Relaxed structures: C2/m CuNbO3(110) on P-4m2 HgCdTe2(001) [zincblende (100)]

1 cell of CuNbO3(110) on 2 of HgCdTe2(001), with [001] along [110]; the film is strained by +3.1% and −2.8% in the plane and +0.1% along its normal. The learned potential PET-MAD placed the film on the substrate, for up to three pairs of terminations. DFT then relaxed up to 6 Å on each side of the interface, with the rest of the substrate held and the rest of the film rigid, and the same atoms of each slab alone.

The strained slab of C2/m CuNbO3(110) alone (16 Cu, 16 Nb and 48 O atoms), relaxed in r2SCAN+rVV10:
80
Lattice="4.6089 4.6089 0 -4.6089 4.6089 0 0 0 38.4" pbc="T T F"
O 0.982 2.444 6.84
O 0.462 6.559 7.71
O 4.307 4.748 8.02
O -1.592 2.99 8.16
Nb 0.163 2.119 8.302
Cu -1.115 6.115 8.44
Nb 1.171 8.038 8.449
Cu 2.733 4.121 8.795
O -2.719 5.468 9.019
O 1.043 3.611 9.387
O 0.979 7.943 10.32
O 0.007 1.617 10.576
Cu -0.721 7.53 10.897
O -1.158 4.398 11.071
Nb -2.866 5.218 11.089
Cu 3.054 5.583 11.206
Nb 0.565 3.629 11.357
O 2.288 2.361 11.604
O 1.474 5.088 11.867
O -3.578 4.594 12.703
O 0.039 2.885 13.099
O -0.339 6.995 13.871
O 3.476 5.195 14.341
Nb 0.461 8.501 14.429
Cu -1.899 6.536 14.614
O -2.341 3.176 14.725
Nb -0.633 2.451 14.791
Cu 1.899 4.58 15.062
O 1.149 1.284 15.258
O 0.243 4.043 15.656
O 0.203 8.461 16.446
O -0.702 2 16.844
Cu 3.153 3.317 17.034
Nb -3.53 5.445 17.313
O -1.825 4.706 17.372
Cu 2.338 5.98 17.484
Nb -0.022 3.999 17.674
O 1.582 2.697 17.76
O 0.785 5.502 18.223
O -4.199 5.008 19.004
O -0.582 3.299 19.401
O -0.959 7.409 20.173
O 2.856 5.609 20.643
Nb -0.16 8.914 20.731
Cu 2.089 2.341 20.916
O -2.962 3.59 21.026
Nb -1.254 2.865 21.093
Cu 1.278 4.994 21.364
O 0.528 1.698 21.56
O -0.378 4.457 21.958
O 4.191 4.266 22.747
O -1.322 2.413 23.146
Cu 2.532 3.731 23.336
Nb 0.459 1.249 23.614
O -2.446 5.12 23.674
Cu 1.718 6.394 23.786
Nb -0.642 4.413 23.975
O 0.961 3.111 24.062
O 0.165 5.916 24.525
O -0.21 0.812 25.306
O -1.202 3.712 25.703
O 2.952 3.204 26.496
O 2.144 5.934 26.779
Nb 3.857 4.656 27.037
Cu 1.364 2.726 27.17
Nb -1.925 3.069 27.303
O -3.633 3.89 27.309
Cu 0.531 5.381 27.469
O -0.193 2.071 27.815
O -1.164 4.979 28.082
O 3.388 4.681 29.001
O -2.069 2.83 29.364
Cu 1.7 4.159 29.608
Nb -1.369 4.893 29.944
Cu 0.927 6.862 29.995
Nb -0.37 1.587 30.087
O -3.211 5.325 30.246
O 0.1 3.565 30.386
O -0.646 6.362 30.703
O -1.179 1.25 31.555

The interface (8 Cd, 16 Cu, 8 Hg, 16 Nb, 48 O and 16 Te atoms), relaxed in r2SCAN+rVV10:
112
Lattice="4.6089 4.6089 0 -4.6089 4.6089 0 0 0 64" pbc="T T F"
Hg 0.001 0.001 6.867
Te -0.002 2.632 6.985
Te 0.002 6.585 6.974
Cd -2.3 6.905 8.675
Cd 2.303 6.905 8.678
Te -2.317 4.601 10.309
Te 2.315 4.601 10.31
Hg 0 0 11.957
Hg 0 4.609 11.957
Te 0 2.304 13.603
Te 0 6.913 13.603
Cd -2.305 2.304 15.235
Cd 2.305 2.304 15.235
Te -2.304 4.609 16.866
Te 2.304 4.609 16.866
Hg 0 0 18.512
Hg 0 4.609 18.512
Te 0 2.304 20.158
Te 0 6.913 20.158
Cd -2.305 2.304 21.79
Cd 2.305 2.304 21.79
Te -2.304 4.609 23.422
Te 2.304 4.609 23.422
Hg 0 0 25.067
Hg 0 4.609 25.067
Te -0.018 2.318 26.696
Te -0.047 6.898 26.707
Cd -2.334 2.357 28.307
Cd 2.251 2.319 28.363
Te 2.635 4.645 29.926
Te -2.604 4.593 30.065
Hg 0.031 4.775 30.445
O 0.458 6.889 32.267
Cu 2.691 4.126 32.681
O -0.242 0.25 32.806
Cu -1.084 6.185 32.879
O 1.065 3.401 32.979
O -1.543 2.738 33.184
Nb -3.256 3.559 33.242
O -2.639 5.487 33.525
Nb 0.189 1.96 33.616
O 0.886 7.885 35.034
O -0.011 1.784 35.508
O -0.463 5.694 36.242
O 3.314 3.945 36.665
Nb 0.298 7.236 36.753
Cu -2.031 5.254 36.967
Nb -0.789 1.196 37.141
O 2.12 6.533 37.066
Cu 1.755 3.306 37.42
O -3.614 4.642 37.591
O 0.081 2.787 37.997
O 0.04 7.205 38.786
O 3.745 5.353 39.184
Cu -1.619 6.67 39.374
O -1.988 3.45 39.713
Nb -3.692 4.189 39.653
Cu 2.176 4.724 39.824
Nb -0.184 2.743 40.014
O 1.419 1.441 40.1
O 0.623 4.246 40.563
O 0.248 8.36 41.344
O -0.744 2.043 41.741
O -1.122 6.153 42.514
O 2.693 4.353 42.983
Nb -0.322 7.658 43.071
Cu -2.682 5.694 43.256
Nb -1.416 1.609 43.433
O 1.485 6.943 43.367
Cu 1.116 3.738 43.704
O 0.366 0.442 43.9
O -0.54 3.201 44.298
O -0.58 7.619 45.087
O 3.124 5.766 45.486
Cu 2.37 2.475 45.676
O -2.608 3.864 46.014
Nb -4.313 4.602 45.955
Cu 1.556 5.138 46.126
Nb -0.805 3.157 46.316
O 0.799 1.855 46.402
O 0.003 4.66 46.865
O -0.373 8.774 47.646
O -1.365 2.457 48.043
O -1.742 6.566 48.815
O 2.073 4.766 49.285
Nb -0.943 8.072 49.373
Cu 1.306 1.499 49.557
Nb 2.572 6.632 49.734
O 0.864 7.356 49.668
Cu 0.495 4.152 50.006
O -0.254 0.856 50.202
O -1.16 3.614 50.6
O 3.408 3.423 51.389
O 2.497 6.178 51.785
Cu 1.735 2.896 51.968
Nb -0.337 0.402 52.246
O -3.255 4.266 52.366
Cu 0.899 5.593 52.408
Nb -1.399 3.604 52.604
O 0.169 2.266 52.721
O -0.677 5.16 53.136
O 3.471 4.48 53.906
O -1.961 2.901 54.332
Nb 3.296 4.22 55.781
O 1.486 5.334 56.003
Nb -2.464 2.625 56.086
O 0.404 8.025 56.13
O 2.367 2.757 56.282
Cu 0.748 2.054 56.559
Cu -0.079 4.57 56.571
O -0.888 1.288 56.683
O -1.641 3.86 57.142

The strained slab of C2/m CuNbO3(110) alone (16 Cu, 16 Nb and 48 O atoms), relaxed in r2SCAN+rVV10:
80
Lattice="4.6089 4.6089 0 -4.6089 4.6089 0 0 0 38.4" pbc="T T F"
O 0.502 6.963 6.736
O -0.269 0.282 7.252
Cu -1.058 6.26 7.309
Cu 2.715 4.179 7.498
O -1.527 2.839 7.656
O -2.666 5.531 7.748
Nb -3.291 3.598 7.767
O 1.122 3.507 7.854
Nb 0.153 2.018 8.107
O 0.887 7.934 9.572
O -0.043 1.7 9.975
O -0.478 5.701 10.75
O 3.299 3.94 11.191
Nb 0.285 7.238 11.267
Cu -2.039 5.258 11.493
Nb -0.801 1.193 11.646
O 2.112 6.534 11.571
Cu 1.737 3.304 11.932
O -3.625 4.645 12.109
O 0.064 2.786 12.506
O 0.024 7.204 13.295
O 3.728 5.352 13.693
Cu -1.635 6.669 13.884
O -2.005 3.45 14.222
Nb -3.709 4.188 14.162
Cu 2.159 4.724 14.333
Nb -0.201 2.742 14.523
O 1.402 1.44 14.609
O 0.606 4.246 15.072
O 0.231 8.36 15.854
O -0.761 2.042 16.25
O -1.138 6.152 17.023
O 2.676 4.352 17.492
Nb -0.339 7.658 17.58
Cu -2.699 5.693 17.765
Nb -1.433 1.608 17.942
O 1.468 6.942 17.876
Cu 1.099 3.737 18.213
O 0.349 0.441 18.409
O -0.557 3.2 18.808
O -0.597 7.618 19.597
O 3.107 5.765 19.995
Cu 2.353 2.474 20.185
O -2.625 3.863 20.524
Nb -4.33 4.602 20.464
Cu 1.539 5.137 20.635
Nb -0.822 3.156 20.825
O 0.782 1.854 20.911
O -0.014 4.659 21.374
O -0.39 8.773 22.155
O -1.381 2.456 22.552
O -1.759 6.566 23.324
O 2.056 4.766 23.794
Nb -0.96 8.071 23.882
Cu 1.29 1.498 24.067
Nb 2.555 6.631 24.244
O 0.847 7.356 24.177
Cu 0.478 4.151 24.515
O -0.271 0.855 24.711
O -1.177 3.614 25.109
O 3.391 3.423 25.898
O 2.48 6.177 26.295
Cu 1.718 2.895 26.477
Nb -0.353 0.402 26.755
O -3.272 4.265 26.875
Cu 0.883 5.593 26.917
Nb -1.415 3.603 27.113
O 0.152 2.265 27.23
O -0.693 5.16 27.645
O 3.454 4.479 28.415
O -1.978 2.901 28.841
Nb 3.279 4.219 30.29
O 1.469 5.334 30.512
Nb -2.481 2.625 30.595
O 0.387 8.025 30.639
O 2.35 2.756 30.791
Cu 0.731 2.054 31.068
Cu -0.096 4.569 31.08
O -0.905 1.287 31.192
O -1.658 3.859 31.651
